Relaxed surfaces of Sc4SiS2 (Cmmm)

Miller indices refer to the conventional cell with roughly a = 7.5 Å, b = 10.6 Å, c = 3.7 Å. A slab's termination, or an adsorbate's site, needn't be the most stable one. Unless it was free, the lattice is the bulk crystal's, which may come from another functional.

A (010) slab (6 S, 12 Sc and 3 Si atoms), relaxed in r2SCAN with the first 7 atoms held:
21
Lattice="3.7218 0 0 0 7.3265 0 0 0 27.9393" pbc="T T F"
Si 1.861 0 12.658
Sc 0 1.849 12.658
Sc 0 5.478 12.658
Sc 1.861 0 15.244
S 0 1.832 15.263
Sc 1.861 3.663 15.281
S 0 5.495 15.263
Si 1.861 3.663 7.192
Sc 0 1.84 7.559
Sc 0 5.487 7.559
Sc 1.861 3.663 9.896
Sc 1.861 0 10.03
S 0 1.854 10.083
S 0 5.473 10.083
Si 1.861 3.663 17.848
Sc 0 1.804 17.881
Sc 0 5.522 17.881
Sc 1.861 0 20.01
Sc 1.861 3.663 20.35
S 0 1.795 20.592
S 0 5.531 20.592

A (201) slab (8 S, 16 Sc and 4 Si atoms), relaxed in r2SCAN:
28
Lattice="7.3755 0 0 0.0195 7.3755 0 0 0 22.7569" pbc="T T F"
Si 6.521 6.503 7.238
S 6.521 2.785 7.349
S 2.802 6.514 7.349
Sc 4.673 0.925 7.63
Sc 0.938 4.67 7.63
Sc 4.678 4.665 7.569
Sc 0.926 0.923 7.691
Sc 2.787 2.78 10.001
Sc 6.502 6.485 10.002
S 4.644 0.931 10.116
Sc 6.475 2.801 10.058
S 0.943 4.641 10.116
Si 4.645 4.633 10.13
Sc 2.818 6.467 10.058
Si 2.75 2.743 12.627
S 6.452 2.734 12.641
S 2.751 6.444 12.641
Sc 4.577 0.908 12.699
Sc 0.921 4.575 12.699
Sc 0.893 0.89 12.755
Sc 4.608 4.596 12.756
Sc 6.457 2.705 15.127
Sc 2.722 6.45 15.127
Sc 6.469 6.452 15.066
Sc 2.718 2.71 15.188
S 4.593 0.861 15.408
S 0.874 4.591 15.408
Si 0.874 0.872 15.519

A (130) slab (8 S, 16 Sc and 4 Si atoms), relaxed in r2SCAN with the first 10 atoms held:
28
Lattice="3.7218 0 0 0 12.1615 0 0 0 28.2427" pbc="T T F"
Sc 1.861 1.123 12.181
Sc 0 7.18 12.171
S 0 11.622 12.948
Sc 0 3.901 13.725
Sc 1.861 9.959 13.716
Si 1.861 2.231 14.517
S 0 8.311 14.517
Sc 0 0.56 15.309
Sc 1.861 6.664 15.318
S 0 5.001 16.086
Sc 0 4.956 7.634
Si 1.861 3.164 8.013
Sc 0 1.686 9.123
Sc 1.861 7.448 9.08
S 0 5.975 9.948
Sc 1.861 4.295 10.497
Sc 0 10.611 10.659
Si 1.861 8.872 11.263
S 0 2.753 11.414
Sc 1.861 3.297 16.819
Sc 0 9.535 16.803
Si 1.861 7.859 17.592
S 0 1.722 17.779
Sc 1.861 12.061 18.01
Sc 0 6.279 18.483
S 0 10.696 19.266
Sc 1.861 8.871 19.926
S 0 7.382 20.733
